Relaxed surfaces of Y2AuZn16 (R3m)

Miller indices refer to the conventional cell with roughly a = 9.0 Å, c = 13.2 Å. A slab's termination, or an adsorbate's site, needn't be the most stable one. Unless it was free, the lattice is the bulk crystal's, which may come from another functional.

A (0001) slab (2 Au, 4 Y and 32 Zn atoms), relaxed in RPBE with the first 18 atoms held:
38
Lattice="9.1086 0 0 -4.5543 7.8883 0 0 0 22.8751" pbc="T T F"
Zn 0 2.714 9.738
Zn -2.204 6.531 9.738
Zn 2.204 6.531 9.738
Zn 2.296 1.326 9.923
Zn 6.812 1.326 9.923
Zn 4.554 5.237 9.923
Zn -2.208 3.984 10.114
Zn 2.208 3.984 10.114
Zn 0 7.808 10.114
Au 0 0 10.768
Zn -1.351 2.346 12.148
Zn 1.351 2.346 12.148
Y 0 5.259 12.107
Zn -3.198 5.545 12.148
Zn 3.198 5.545 12.148
Zn -1.847 7.885 12.148
Zn 1.847 7.885 12.148
Y 4.554 2.629 12.189
Zn 3.217 0.264 7.542
Zn 5.892 0.264 7.542
Zn 1.837 2.653 7.542
Zn 7.271 2.653 7.542
Zn 3.175 4.97 7.542
Zn 5.934 4.97 7.542
Y 0 0 7.854
Y 0 5.259 7.974
Zn 4.554 2.629 8.806
Zn 4.554 0.039 14.294
Zn 2.311 3.925 14.294
Zn 6.798 3.925 14.294
Zn 2.336 1.349 14.467
Zn 6.773 1.349 14.467
Zn 4.554 5.191 14.467
Zn 0 2.613 14.632
Zn -2.291 6.582 14.632
Zn 2.291 6.582 14.632
Zn 0 0 14.738
Au 0 5.259 14.991

A (0001) slab (2 Au, 4 Y and 32 Zn atoms), relaxed in RPBE with the first 19 atoms held:
38
Lattice="9.1086 0 0 -4.5543 7.8883 0 0 0 22.8751" pbc="T T F"
Zn 3.217 0.264 6.292
Zn 5.892 0.264 6.292
Zn 1.837 2.653 6.292
Zn 7.271 2.653 6.292
Zn 3.175 4.97 6.292
Zn 5.934 4.97 6.292
Y 0 0 6.604
Y 0 5.259 6.724
Zn 4.554 2.629 7.556
Zn 0 2.714 8.488
Zn -2.204 6.531 8.488
Zn 2.204 6.531 8.488
Zn 2.296 1.326 8.673
Zn 6.812 1.326 8.673
Zn 4.554 5.237 8.673
Zn -2.208 3.984 8.864
Zn 2.208 3.984 8.864
Zn 0 7.808 8.864
Au 0 0 9.518
Y 0 5.259 10.763
Zn -1.337 2.358 10.927
Zn 1.337 2.358 10.927
Zn -3.181 5.551 10.927
Zn 3.181 5.551 10.927
Zn -1.843 7.867 10.927
Zn 1.843 7.867 10.927
Y 4.554 2.629 11.109
Zn 4.554 0.03 13.086
Zn 2.303 3.929 13.086
Zn 6.805 3.929 13.086
Zn 2.335 1.348 13.238
Zn 6.773 1.348 13.238
Zn 4.554 5.192 13.238
Zn 0 2.611 13.429
Zn -2.293 6.583 13.429
Zn 2.293 6.583 13.429
Zn 0 0 13.519
Au 0 5.259 13.704

A (0001) slab (2 Au, 4 Y and 32 Zn atoms), relaxed in RPBE with the first 19 atoms held:
38
Lattice="9.1086 0 0 -4.5543 7.8883 0 0 0 22.8751" pbc="T T F"
Au 0 5.259 6.635
Zn 0 0 6.887
Zn 0 2.613 6.993
Zn -2.291 6.582 6.993
Zn 2.291 6.582 6.993
Zn 2.336 1.349 7.158
Zn 6.773 1.349 7.158
Zn 4.554 5.191 7.158
Zn 4.554 0.039 7.331
Zn 2.311 3.925 7.331
Zn 6.798 3.925 7.331
Y 4.554 2.629 9.436
Zn -1.351 2.346 9.477
Zn 1.351 2.346 9.477
Y 0 5.259 9.518
Zn -3.198 5.545 9.477
Zn 3.198 5.545 9.477
Zn -1.847 7.885 9.477
Zn 1.847 7.885 9.477
Au 0 0 10.65
Zn -2.209 3.983 11.472
Zn 2.209 3.983 11.472
Zn 0 7.81 11.472
Zn 2.35 1.357 11.757
Zn 6.758 1.357 11.757
Zn 4.554 5.174 11.757
Zn 0 2.683 11.942
Zn -2.231 6.547 11.942
Zn 2.231 6.547 11.942
Zn 4.554 2.629 12.892
Y 0 0 13.673
Y 0 5.259 13.658
Zn 3.222 0.255 14.107
Zn 5.886 0.255 14.107
Zn 1.832 2.663 14.107
Zn 7.277 2.663 14.107
Zn 3.164 4.97 14.107
Zn 5.945 4.97 14.107

A (0001) slab with C added as an adsorbate (2 Au, 1 C, 4 Y and 32 Zn atoms), relaxed in RPBE with the first 19 atoms held:
39
Lattice="9.1086 0 0 -4.5543 7.8883 0 0 0 22.8751" pbc="T T F"
Au 0 5.259 6.635
Zn 0 0 6.887
Zn 0 2.613 6.993
Zn -2.291 6.582 6.993
Zn 2.291 6.582 6.993
Zn 2.336 1.349 7.158
Zn 6.773 1.349 7.158
Zn 4.554 5.191 7.158
Zn 4.554 0.039 7.331
Zn 2.311 3.925 7.331
Zn 6.798 3.925 7.331
Y 4.554 2.629 9.436
Zn -1.351 2.346 9.477
Zn 1.351 2.346 9.477
Y 0 5.259 9.518
Zn -3.198 5.545 9.477
Zn 3.198 5.545 9.477
Zn -1.847 7.885 9.477
Zn 1.847 7.885 9.477
Au 4.523 7.87 10.638
Zn -2.179 4.001 11.42
Zn 2.22 3.934 11.466
Zn -0.037 7.844 11.466
Zn 2.282 1.318 11.753
Zn 6.71 1.435 11.759
Zn 4.598 5.094 11.759
Zn 2.212 6.536 11.821
Zn -0.009 2.693 11.963
Zn -2.227 6.534 11.963
Zn 4.5 2.598 13.063
Y 0.202 5.375 13.75
Y 4.368 7.781 13.721
C 2.299 6.586 13.966
Zn 3.115 0.225 14.105
Zn 1.752 2.585 14.105
Zn 7.367 2.751 14.099
Zn 6.066 5.004 14.099
Zn 5.788 0.43 14.151
Zn 3.267 4.798 14.151

A (0001) slab with O added as an adsorbate (2 Au, 1 O, 4 Y and 32 Zn atoms), relaxed in RPBE with the first 19 atoms held:
39
Lattice="9.1086 0 0 -4.5543 7.8883 0 0 0 22.8751" pbc="T T F"
Au 0 5.259 6.635
Zn 0 0 6.887
Zn 0 2.613 6.993
Zn -2.291 6.582 6.993
Zn 2.291 6.582 6.993
Zn 2.336 1.349 7.158
Zn 6.773 1.349 7.158
Zn 4.554 5.191 7.158
Zn 4.554 0.039 7.331
Zn 2.311 3.925 7.331
Zn 6.798 3.925 7.331
Y 4.554 2.629 9.436
Zn -1.351 2.346 9.477
Zn 1.351 2.346 9.477
Y 0 5.259 9.518
Zn -3.198 5.545 9.477
Zn 3.198 5.545 9.477
Zn -1.847 7.885 9.477
Zn 1.847 7.885 9.477
Au 4.554 7.878 10.564
Zn 0 7.874 11.41
Zn -2.189 3.982 11.507
Zn 2.189 3.982 11.507
Zn 4.554 5.193 11.736
Zn 2.337 1.362 11.827
Zn 6.772 1.362 11.827
Zn 0 2.688 11.961
Zn -2.209 6.557 11.95
Zn 2.209 6.557 11.95
Zn 4.554 2.666 12.71
Y 0 0.002 13.655
Y 0 5.509 13.855
Zn 3.201 4.881 14.088
Zn 5.908 4.881 14.088
Zn -1.575 2.744 14.266
Zn 1.575 2.744 14.266
Zn 2.97 0.523 14.375
Zn 6.139 0.523 14.375
O 0 7.345 14.886

A (0001) slab with O added as an adsorbate (2 Au, 1 O, 4 Y and 32 Zn atoms), relaxed in RPBE with the first 19 atoms held:
39
Lattice="9.1086 0 0 -4.5543 7.8883 0 0 0 22.8751" pbc="T T F"
Au 0 5.259 6.635
Zn 0 0 6.887
Zn 0 2.613 6.993
Zn -2.291 6.582 6.993
Zn 2.291 6.582 6.993
Zn 2.336 1.349 7.158
Zn 6.773 1.349 7.158
Zn 4.554 5.191 7.158
Zn 4.554 0.039 7.331
Zn 2.311 3.925 7.331
Zn 6.798 3.925 7.331
Y 4.554 2.629 9.436
Zn -1.351 2.346 9.477
Zn 1.351 2.346 9.477
Y 0 5.259 9.518
Zn -3.198 5.545 9.477
Zn 3.198 5.545 9.477
Zn -1.847 7.885 9.477
Zn 1.847 7.885 9.477
Au 0.012 0.007 10.889
Zn -2.205 3.986 11.48
Zn 2.216 3.992 11.494
Zn 0.011 7.811 11.494
Zn 2.398 1.384 11.725
Zn 6.769 1.35 11.79
Zn 4.554 5.187 11.79
Zn 0.011 2.67 11.993
Zn -2.237 6.563 11.993
Zn 2.257 6.562 11.984
Zn 4.573 2.64 12.761
Y 0.016 5.268 13.645
Y 0.126 0.073 13.962
Zn 7.232 2.676 14.139
Zn 5.933 4.925 14.139
Zn 5.977 0.231 14.2
Zn 3.188 5.061 14.2
Zn 3.385 0.135 14.301
Zn 1.81 2.864 14.301
O 1.715 0.99 14.973

A (0001) slab with O added as an adsorbate (2 Au, 1 O, 4 Y and 32 Zn atoms), relaxed in RPBE with the first 19 atoms held:
39
Lattice="9.1086 0 0 -4.5543 7.8883 0 0 0 22.8751" pbc="T T F"
Au 0 5.259 6.635
Zn 0 0 6.887
Zn 0 2.613 6.993
Zn -2.291 6.582 6.993
Zn 2.291 6.582 6.993
Zn 2.336 1.349 7.158
Zn 6.773 1.349 7.158
Zn 4.554 5.191 7.158
Zn 4.554 0.039 7.331
Zn 2.311 3.925 7.331
Zn 6.798 3.925 7.331
Y 4.554 2.629 9.436
Zn -1.351 2.346 9.477
Zn 1.351 2.346 9.477
Y 0 5.259 9.518
Zn -3.198 5.545 9.477
Zn 3.198 5.545 9.477
Zn -1.847 7.885 9.477
Zn 1.847 7.885 9.477
Au 9.082 0.004 10.913
Zn 2.284 3.96 11.471
Zn 0.02 7.853 11.523
Zn -2.266 3.937 11.574
Zn -2.197 6.512 11.632
Zn 6.865 1.319 11.847
Zn 2.278 1.326 11.895
Zn 0.013 2.803 11.933
Zn 4.563 5.206 11.924
Zn 2.187 6.512 12.087
Zn 4.532 2.554 12.559
Y -0.555 5.659 14.009
Y -3.938 7.539 14.035
Zn 6.106 0.285 14.234
Zn 1.469 2.842 14.223
Zn -1.411 2.507 14.282
Zn 2.946 5.008 14.255
Zn 3.52 0.891 14.371
Zn 5.609 4.161 14.424
O -2.071 6.922 14.837

A (0001) slab (2 Au, 4 Y and 32 Zn atoms), relaxed in RPBE with the first 19 atoms held:
38
Lattice="9.1086 0 0 -4.5543 7.8883 0 0 0 22.8751" pbc="T T F"
Au 0 5.259 6.635
Zn 0 0 6.887
Zn 0 2.613 6.993
Zn -2.291 6.582 6.993
Zn 2.291 6.582 6.993
Zn 2.336 1.349 7.158
Zn 6.773 1.349 7.158
Zn 4.554 5.191 7.158
Zn 4.554 0.039 7.331
Zn 2.311 3.925 7.331
Zn 6.798 3.925 7.331
Y 4.554 2.629 9.436
Zn -1.351 2.346 9.477
Zn 1.351 2.346 9.477
Y 0 5.259 9.518
Zn -3.198 5.545 9.477
Zn 3.198 5.545 9.477
Zn -1.847 7.885 9.477
Zn 1.847 7.885 9.477
Au 4.554 7.886 10.635
Zn -2.219 3.975 11.509
Zn 2.219 3.975 11.509
Zn 0 7.823 11.505
Zn 2.327 1.342 11.791
Zn 6.781 1.342 11.791
Zn 4.554 5.199 11.788
Zn 0 2.682 11.963
Zn -2.225 6.543 11.962
Zn 2.225 6.543 11.962
Zn 4.554 2.629 12.762
Y 0 5.254 13.704
Y 4.554 7.886 13.729
Zn 3.213 0.251 14.16
Zn 5.895 0.251 14.16
Zn 1.827 2.652 14.165
Zn 7.281 2.652 14.165
Zn 3.168 4.976 14.163
Zn 5.941 4.976 14.163

A (0001) slab (3 Au, 6 Y and 48 Zn atoms), relaxed in r2SCAN with the first 19 atoms held:
57
Lattice="8.8839 0 0 -4.4419 7.6936 0 0 0 27.048" pbc="T T F"
Zn -1.311 2.276 12.043
Zn 1.311 2.276 12.043
Y 0 5.129 11.989
Zn -3.126 5.42 12.043
Zn 3.126 5.42 12.043
Zn -1.815 7.691 12.043
Zn 1.815 7.691 12.043
Y 4.442 2.565 12.096
Zn 0 0 13.385
Zn 4.442 0.074 14.048
Zn 2.285 3.81 14.048
Zn 6.598 3.81 14.048
Zn 0 2.54 14.215
Zn -2.242 6.424 14.215
Zn 2.242 6.424 14.215
Zn 2.278 1.315 14.389
Zn 6.605 1.315 14.389
Zn 4.442 5.063 14.389
Au 0 5.129 15.059
Zn 3.162 0.3 7.615
Zn 5.722 0.3 7.615
Zn 1.84 2.589 7.615
Zn 7.043 2.589 7.615
Zn 3.12 4.805 7.615
Zn 5.763 4.805 7.615
Y 0 0 7.749
Y 0 5.129 7.895
Zn 4.442 2.565 8.844
Zn 0 2.619 9.672
Zn -2.173 6.384 9.672
Zn 2.173 6.384 9.672
Zn 2.274 1.313 9.866
Zn 6.61 1.313 9.866
Zn 4.442 5.068 9.866
Zn -2.167 3.878 10.083
Zn 2.167 3.878 10.083
Zn 0 7.632 10.083
Au 0 0 10.722
Y 4.442 2.565 16.247
Zn -1.338 2.866 16.376
Zn 1.338 2.866 16.376
Zn -2.629 5.101 16.376
Zn 2.629 5.101 16.376
Zn -1.29 7.419 16.376
Zn 1.29 7.419 16.376
Y 0 0 16.512
Zn 2.2 1.27 18.466
Zn 6.684 1.27 18.466
Zn 4.442 5.153 18.466
Zn 0 2.526 18.596
Zn -2.254 6.43 18.596
Zn 2.254 6.43 18.596
Zn -2.202 3.858 18.725
Zn 2.202 3.858 18.725
Zn 0 7.672 18.725
Zn 0 5.129 18.969
Au 4.442 2.565 19.119

A (0001) slab (3 Au, 6 Y and 48 Zn atoms), relaxed in r2SCAN with the first 19 atoms held:
57
Lattice="8.8839 0 0 -4.4419 7.6936 0 0 0 27.0288" pbc="T T F"
Zn 0 5.129 11.989
Zn 2.157 1.245 12.652
Zn 6.727 1.245 12.652
Zn 4.442 5.203 12.652
Zn -2.2 3.859 12.819
Zn 2.2 3.859 12.819
Zn 0 7.669 12.819
Zn 0 2.498 12.993
Zn -2.278 6.445 12.993
Zn 2.278 6.445 12.993
Au 4.442 2.565 13.663
Y 0 0 14.933
Zn 3.126 0.291 14.987
Zn 5.758 0.291 14.987
Zn 1.815 2.562 14.987
Zn 7.069 2.562 14.987
Zn 3.131 4.841 14.987
Zn 5.753 4.841 14.987
Y 0 5.129 15.04
Zn 0 0 7.875
Zn 0 2.523 8.322
Zn -2.257 6.432 8.322
Zn 2.257 6.432 8.322
Zn 4.442 0.083 8.412
Zn 2.293 3.805 8.412
Zn 6.591 3.805 8.412
Zn 2.192 1.265 8.608
Zn 6.692 1.265 8.608
Zn 4.442 5.163 8.608
Au 0 5.129 9.146
Y 4.442 2.565 10.53
Zn -1.291 2.836 10.639
Zn 1.291 2.836 10.639
Zn -2.632 5.157 10.639
Zn 2.632 5.157 10.639
Zn -1.34 7.394 10.639
Zn 1.34 7.394 10.639
Y 0 0 10.919
Zn 4.442 2.565 16.307
Zn 0 2.64 16.987
Zn -2.156 6.374 16.987
Zn 2.156 6.374 16.987
Zn 2.226 1.285 17.177
Zn 6.658 1.285 17.177
Zn 4.442 5.123 17.177
Zn -2.175 3.873 17.337
Zn 2.175 3.873 17.337
Zn 0 7.64 17.337
Au 0 0 18.023
Y 0 5.129 19.168
Y 4.442 2.565 19.265
Zn -1.281 2.264 19.423
Zn 1.281 2.264 19.423
Zn -3.122 5.452 19.423
Zn 3.122 5.452 19.423
Zn -1.841 7.671 19.423
Zn 1.841 7.671 19.423

A (10-11) slab (2 Au, 4 Y and 32 Zn atoms), relaxed in r2SCAN with the first 13 atoms held:
38
Lattice="6.7184 0 0 -0.8447 6.665 0 0 0 27.5386" pbc="T T F"
Zn 1.143 3.166 11.933
Zn 2.876 5.134 11.933
Y 5.867 0.75 12.208
Zn 2.479 0.852 12.299
Zn 5.34 4.099 12.299
Zn 0.708 5.297 13.265
Zn -0.211 3.06 14.273
Zn 2.811 6.49 14.273
Y 3.133 3.159 14.362
Zn 1.143 0.747 14.64
Zn 5.277 5.438 14.64
Zn 5.34 1.215 15.526
Au 1.151 4.906 15.924
Zn 0.593 2.409 7.68
Zn 3.559 5.774 7.68
Y 4.009 2.388 7.924
Zn -0.586 4.666 7.939
Zn 1.171 6.66 7.939
Zn 6.247 0.415 8.821
Au 1.962 4.192 9.093
Zn 3.732 0.237 10.021
Zn 1.551 1.571 9.988
Zn 6.108 2.933 10.021
Zn 4.51 4.929 9.988
Zn 0.299 5.657 10.592
Zn 3.632 2.72 11.054
Zn 2.877 0.94 16.619
Zn 0.742 2.342 16.632
Zn 5.303 3.693 16.619
Zn 3.644 5.635 16.632
Zn -0.598 6.448 17.079
Zn 2.857 3.403 17.775
Y 5.082 1.442 18.691
Zn 0.348 3.861 18.725
Zn 2.087 5.834 18.725
Zn 1.668 1.533 18.977
Zn 4.563 4.818 18.977
Zn -0.239 6.131 19.664

A (11-20) slab (3 Au, 6 Y and 48 Zn atoms), relaxed in r2SCAN with the first 19 atoms held:
57
Lattice="6.7184 0 0 1.6894 9.9382 0 0 0 27.3146" pbc="T T F"
Zn 6.471 0.154 12.092
Zn 2.997 3.092 12.096
Zn 5.576 6.595 12.596
Zn 3.063 5.663 12.937
Zn 1.378 7.534 12.944
Zn 5.166 4.102 12.98
Zn 6.011 9.071 13.023
Zn 2.218 0.694 13.066
Zn 0.534 2.565 13.059
Zn 4.731 1.626 13.408
Zn 7.315 5.123 13.912
Zn 3.842 8.062 13.907
Y 0.007 0.008 15.223
Zn 3.395 0.145 15.223
Zn 6.085 3.106 15.223
Y 2.74 3.239 15.223
Au 4.723 5.583 15.223
Zn 2.201 6.611 15.223
Zn 6.444 7.617 15.223
Zn 7.521 5.004 7.948
Zn 3.633 8.228 7.942
Zn 4.726 1.651 8.401
Zn 2.322 0.778 8.457
Zn 7.12 2.513 8.461
Zn 5.206 4.126 8.518
Zn 5.952 9.099 8.491
Zn 3.16 5.808 8.583
Zn 1.276 7.436 8.556
Zn 2.797 3.295 8.879
Zn 5.583 6.611 8.87
Zn 6.631 0.013 9.045
Zn 1.367 1.664 10.712
Zn 6.914 8.102 10.747
Zn 5.598 2.667 10.837
Zn 4.254 5.097 10.75
Au 3.883 0.62 10.866
Y 0.868 4.986 10.887
Y 3.566 8.213 10.869
Zn 7.311 5.137 16.512
Zn 3.837 8.057 16.528
Zn 4.746 1.635 17.022
Zn 6.065 9.067 17.349
Zn 2.148 0.669 17.384
Zn 0.568 2.599 17.399
Zn 5.137 4.096 17.421
Zn 3.055 5.633 17.584
Zn 1.384 7.545 17.57
Zn 5.572 6.6 17.84
Zn 6.412 0.201 18.594
Zn 3.051 3.074 18.577
Y 7.536 5.021 19.534
Au 3.809 0.586 19.55
Y 3.601 8.171 19.554
Zn 5.598 2.67 19.655
Zn 1.343 1.687 19.805
Zn 4.376 5.074 19.769
Zn 6.812 8.128 19.768

A (01-12) slab (3 Au, 6 Y and 48 Zn atoms), relaxed in r2SCAN with the first 19 atoms held:
57
Lattice="6.7184 0 0 0 8.8839 0 0 0 29.2755" pbc="T T F"
Zn 4.517 0 12.635
Zn 1.143 2.627 12.619
Zn 1.143 6.257 12.619
Zn 0.274 0 13.642
Zn 5.34 2.278 13.558
Zn 5.34 6.605 13.558
Zn 2.876 1.316 14.086
Zn 6.507 4.442 14.1
Zn 2.876 7.568 14.086
Y 3.133 4.442 14.233
Zn 0.708 2.2 15.096
Zn 0.708 6.684 15.096
Y 5.022 0 15.971
Zn 1.634 0 16.107
Zn 5.277 3.131 16.116
Zn 5.277 5.753 16.116
Au 1.151 4.442 16.576
Zn 2.811 2.157 16.656
Zn 2.811 6.727 16.656
Zn 1.973 1.366 7.743
Zn 1.973 7.518 7.743
Zn 5.601 4.442 7.941
Zn 1.324 4.442 8.565
Zn 6.089 2.201 8.659
Zn 3.63 3.101 8.742
Zn 3.63 5.783 8.742
Zn 6.089 6.683 8.659
Zn 0.369 0 9.144
Y 4.03 0 9.346
Zn 1.537 2.283 10.111
Zn 1.537 6.6 10.111
Zn 2.528 4.442 11.073
Y 5.867 4.442 11.094
Zn 6.131 1.333 11.199
Zn 6.131 7.551 11.199
Au 1.972 0 11.549
Zn 3.672 2.284 11.63
Zn 3.672 6.6 11.63
Zn 3.671 4.442 17.562
Zn 0.272 1.814 17.662
Zn 0.272 7.07 17.662
Zn 4.518 2.215 18.562
Zn 6.166 4.442 18.628
Zn 4.518 6.669 18.562
Zn 5.599 0 19.042
Zn 1.995 3.139 19.004
Zn 1.995 5.745 19.004
Y 2.311 0 19.177
Zn 6.515 2.414 20.342
Zn 6.515 6.47 20.342
Y 4.139 4.442 20.848
Zn 4.418 1.292 21.127
Zn 4.418 7.592 21.127
Zn 1.075 4.442 21.22
Au 0.338 0 21.326
Zn 2.087 2.092 21.526
Zn 2.087 6.792 21.526

A (01-11) slab (5 Au, 10 Y and 80 Zn atoms), relaxed in r2SCAN with the first 26 atoms held:
95
Lattice="8.8839 0 0 -4.4419 15.1212 0 0 0 26.2146" pbc="T T F"
Zn 0 8.59 11.498
Zn 4.442 9.198 11.771
Zn 0 4.251 11.941
Zn 0 14.46 12.066
Au 4.442 15.071 12.349
Zn -1.316 6.278 12.772
Zn 1.316 6.278 12.772
Zn 2.627 1.088 13.025
Zn 6.257 1.088 13.025
Y 4.442 6.083 12.995
Zn -2.2 8.658 13.013
Zn 2.2 8.658 13.013
Y 0 11.216 13.05
Zn -2.157 13.529 12.971
Zn 2.157 13.529 12.971
Zn 2.278 3.778 13.084
Zn 6.605 3.778 13.084
Zn -3.131 11.023 13.271
Zn 3.131 11.023 13.271
Zn 0 2.244 13.706
Zn 4.442 2.853 13.979
Zn 4.442 13.027 14.149
Zn 0 8.115 14.273
Au 4.442 8.726 14.557
Zn -3.126 15.054 14.98
Zn 3.126 15.054 14.98
Zn 4.442 12.005 7.864
Au 0 12.703 8.207
Zn 3.071 3.81 8.423
Zn 5.813 3.81 8.423
Zn 2.171 6.185 8.476
Zn 6.713 6.185 8.476
Zn -2.23 11.095 8.465
Zn 2.23 11.095 8.465
Zn -2.464 13.743 8.492
Zn 2.464 13.743 8.492
Zn 2.281 1.444 8.65
Zn 6.603 1.444 8.65
Y 0 3.616 8.688
Zn -1.345 8.585 8.835
Zn 1.345 8.585 8.835
Y 4.442 8.837 8.757
Zn 0 0.348 9.031
Zn 4.442 0.001 9.065
Zn 4.442 5.68 9.649
Zn 0 10.549 9.783
Au 0 6.36 10.004
Zn -1.345 12.574 10.671
Zn 1.345 12.574 10.671
Zn -2.223 14.995 10.728
Zn 2.223 14.995 10.728
Zn 2.274 4.789 10.78
Zn 6.609 4.789 10.78
Zn 2.678 7.402 10.787
Zn 6.206 7.402 10.787
Y 4.442 12.491 10.82
Y 4.442 2.467 10.9
Zn -2.3 10.155 10.878
Zn 2.3 10.155 10.878
Zn 1.296 2.225 11.066
Zn 7.588 2.225 11.066
Y 0 14.82 15.103
Y 0 4.838 15.177
Zn 2.131 7.16 15.201
Zn 6.753 7.16 15.201
Zn 2.125 2.334 15.288
Zn 6.758 2.334 15.288
Zn -1.797 9.894 15.266
Zn 1.797 9.894 15.266
Zn -2.153 12.516 15.288
Zn 2.153 12.516 15.288
Zn 3.119 4.727 15.387
Zn 5.765 4.727 15.387
Zn 4.442 10.966 16.004
Zn 4.442 6.739 16.336
Zn 0 11.59 16.405
Au 4.442 2.362 16.792
Zn 0 1.951 16.99
Zn 3.097 8.716 17.241
Zn 5.787 8.716 17.241
Y 0 8.485 17.306
Y 4.442 13.646 17.337
Zn 2.154 0.765 17.401
Zn 6.73 0.765 17.401
Zn 2.012 3.621 17.528
Zn 6.872 3.621 17.528
Zn 2.212 6.212 17.608
Zn 6.672 6.212 17.608
Zn -2.336 11.099 17.565
Zn 2.336 11.099 17.565
Zn -1.424 13.397 17.702
Zn 1.424 13.397 17.702
Zn 4.442 4.713 17.902
Zn 4.442 0.242 18.19
Zn 0 5.275 18.156

A (12-32) slab (4 Au, 8 Y and 64 Zn atoms), relaxed in r2SCAN with the first 30 atoms held:
76
Lattice="10.0808 0 0 1.1259 11.0811 0 0 0 25.7234" pbc="T T F"
Zn 9.717 6.47 10.905
Zn 3.744 2.282 11.108
Zn 8.784 2.19 11.177
Zn 4.675 10.554 11.153
Zn 1.236 1.288 11.393
Y 4.778 5.249 11.468
Zn 10.248 10.794 11.474
Zn 8.562 8.69 11.689
Zn 6.036 8.39 11.929
Zn 0.995 8.356 11.955
Zn 3.521 8.039 12.174
Y 6.175 0.401 12.397
Zn 1.837 5.945 12.401
Zn 9.717 4.361 12.478
Zn 2.182 3.467 12.686
Au 7.421 6.183 12.72
Zn 7.222 3.364 12.763
Zn 2.362 10.266 12.96
Zn 2.971 1.033 13.244
Zn 4.677 2.909 13.56
Zn 9.716 6.993 13.808
Zn 4.87 9.71 13.832
Zn 9.91 9.802 13.763
Zn 7.402 8.808 14.048
Y 9.819 1.688 14.123
Zn 5.208 7.233 14.129
Zn 3.521 5.129 14.344
Zn 0.995 4.829 14.584
Zn 6.036 4.795 14.61
Zn 8.562 4.478 14.829
Zn 1.155 6.327 7.833
Zn 2.834 8.167 8.018
Zn 8.944 5.563 8.383
Zn 3.561 5.566 8.453
Zn 8.434 3.015 8.631
Zn 4.603 9.901 8.574
Zn 4.093 3.219 8.79
Zn 6.188 4.951 8.753
Y 9.875 8.773 8.92
Zn 2.437 1.167 9.013
Zn 9.947 0.943 9.072
Zn 4.967 0.776 9.236
Zn 5.012 7.532 9.303
Zn 7.49 0.494 9.419
Zn 6.951 9.551 9.69
Y 1.143 3.924 9.777
Zn 7.402 7.068 9.874
Au 2.315 9.88 10.014
Zn 6.243 2.717 10.235
Zn 2.279 6.934 10.192
Zn 7.941 4.621 10.625
Y 2.241 7.903 15.009
Zn 6.856 2.412 15.116
Zn 4.702 0.821 15.16
Zn 8.338 11.034 15.292
Zn 3.247 10.889 15.351
Au 2.382 2.671 15.499
Zn 7.38 6.715 15.643
Zn 9.257 8.453 15.809
Zn 10.85 10.457 16.205
Zn 4.665 3.433 16.592
Zn 4.921 6.091 16.594
Zn 2.448 5.179 16.74
Zn 10.184 3.577 16.815
Zn 9.961 6.054 16.763
Y 5.883 9.222 16.76
Zn 8.495 1.575 17.118
Zn 0.928 1.265 17.244
Zn 3.455 0.938 17.426
Zn 5.995 1.299 17.487
Y 7.346 4.382 17.536
Zn 2.924 9.961 17.707
Zn 3.32 7.518 17.793
Zn 10.887 8.344 17.777
Au 8.548 10.139 17.812
Zn 8.245 7.527 18.028
